Relaxed crystal structures

NaNiF3 (Cmcm), relaxed in r2SCAN+rVV10:
{"group": "Cmcm", "cell": {"a": 2.991, "b": 9.87, "c": 7.303}, "sites": [["Na", "4c", 0, 0.2526, 0.25], ["Ni", "4a", 0, 0, 0], ["F", "4c", 0, 0.923, 0.25], ["F", "8f", 0, 0.6302, 0.4416]]}

LiNiF3 (R-3), relaxed in r2SCAN+rVV10:
{"group": "R-3", "cell": {"a": 5.027, "c": 13.656}, "sites": [["Li", "6c", 0, 0, 0.3577], ["Ni", "6c", 0, 0, 0.1566], ["F", "18f", 0.3125, 0.0027, 0.2491]]}

LiNiF3 (P1), relaxed in r2SCAN+rVV10:
{"group": "P1", "cell": {"a": 5.011, "b": 5.391, "c": 7.4, "alpha": 84.14, "beta": 89.99, "gamma": 89.83}, "sites": [["Li", "1a", 0, 0.276, 0.138], ["Li", "1a", 0.5029, 0.8024, 0.6163], ["Li", "1a", 0.0068, 0.2713, 0.6154], ["Li", "1a", 0.5084, 0.2273, 0.3521], ["Ni", "1a", 0.0066, 0.6823, 0.3351], ["Ni", "1a", 0.5018, 0.1987, 0.8238], ["Ni", "1a", 0.5026, 0.8222, 0.1441], ["Ni", "1a", 0.0005, 0.6854, 0.8266], ["F", "1a", 0.3205, 0.5092, 0.2367], ["F", "1a", 0.854, 0.3481, 0.3857], ["F", "1a", 0.8466, 0.6639, 0.0784], ["F", "1a", 0.688, 0.5099, 0.7329], ["F", "1a", 0.1619, 0.657, 0.5826], ["F", "1a", 0.159, 0.3495, 0.8966], ["F", "1a", 0.814, 0.0008, 0.7373], ["F", "1a", 0.341, 0.8498, 0.8958], ["F", "1a", 0.3529, 0.1544, 0.5834], ["F", "1a", 0.1917, -0.0044, 0.2415], ["F", "1a", 0.6534, 0.1602, 0.0735], ["F", "1a", 0.6671, 0.8492, 0.3866]]}

LiNiF3 (P1), relaxed in r2SCAN+rVV10:
{"group": "P1", "cell": {"a": 7.421, "b": 5.034, "c": 5.169, "alpha": 89.9, "beta": 91.03, "gamma": 89.72}, "sites": [["Li", "1a", 0.39, 0.747, 0.532], ["Li", "1a", 0.862, 0.7418, 0.4828], ["Li", "1a", 0.8613, 0.2451, 0.9694], ["Li", "1a", 0.6284, 0.2453, 0.5013], ["Ni", "1a", 0.097, 0.747, 0.0428], ["Ni", "1a", 0.0982, 0.2447, 0.5381], ["Ni", "1a", 0.6056, 0.7425, 0.9731], ["Ni", "1a", 0.3997, 0.2468, 0.0684], ["F", "1a", 0.8462, 0.6044, 0.1033], ["F", "1a", 0.6522, 0.8953, 0.6339], ["F", "1a", 0.1645, 0.5937, 0.3855], ["F", "1a", 0.3429, 0.8871, 0.9184], ["F", "1a", 0.1717, 0.3946, 0.8963], ["F", "1a", 0.3331, 0.1011, 0.4129], ["F", "1a", 0.8554, 0.389, 0.6154], ["F", "1a", 0.6473, 0.0929, 0.1399], ["F", "1a", -0.0005, 0.0631, 0.227], ["F", "1a", 0.5126, 0.4296, 0.7747], ["F", "1a", 0.0076, 0.928, 0.7303], ["F", "1a", 0.5077, 0.5498, 0.2709]]}

LiNiF3 (P1), relaxed in r2SCAN+rVV10:
{"group": "P1", "cell": {"a": 5.013, "b": 5.404, "c": 8.672, "alpha": 105.3, "beta": 90.06, "gamma": 117.77}, "sites": [["Li", "1a", 0.207, 0.414, 0.069], ["Li", "1a", 0.6893, 0.4052, 0.58], ["Li", "1a", 0.9342, 0.8933, 0.316], ["Li", "1a", 0.7718, 0.5671, 0.9404], ["Ni", "1a", 0.2464, 0.5065, 0.4218], ["Ni", "1a", 0.4991, 0.0131, 0.1805], ["Ni", "1a", -0.004, 0.0113, 0.6698], ["Ni", "1a", 0.4739, 0.9577, 0.8355], ["F", "1a", 0.2029, 0.7345, 0.2888], ["F", "1a", 0.6586, 0.7325, 0.1287], ["F", "1a", 0.2059, 0.7401, 0.9742], ["F", "1a", 0.7673, 0.2305, 0.7234], ["F", "1a", 0.2945, 0.227, 0.8712], ["F", "1a", 0.7619, 0.2339, 0.0373], ["F", "1a", 0.7053, 0.7374, 0.7833], ["F", "1a", 0.1777, 0.7357, 0.6278], ["F", "1a", 0.6986, 0.7316, 0.4722], ["F", "1a", 0.2642, 0.2308, 0.223], ["F", "1a", 0.7973, 0.2388, 0.3819], ["F", "1a", 0.2624, 0.2346, 0.5347]]}

LiPdF3 (R-3), relaxed in r2SCAN+rVV10:
{"group": "R-3", "cell": {"a": 5.28, "c": 14.281}, "sites": [["Li", "6c", 0, 0, 0.3551], ["Pd", "6c", 0, 0, 0.1539], ["F", "18f", 0.3029, -0.0148, 0.2552]]}
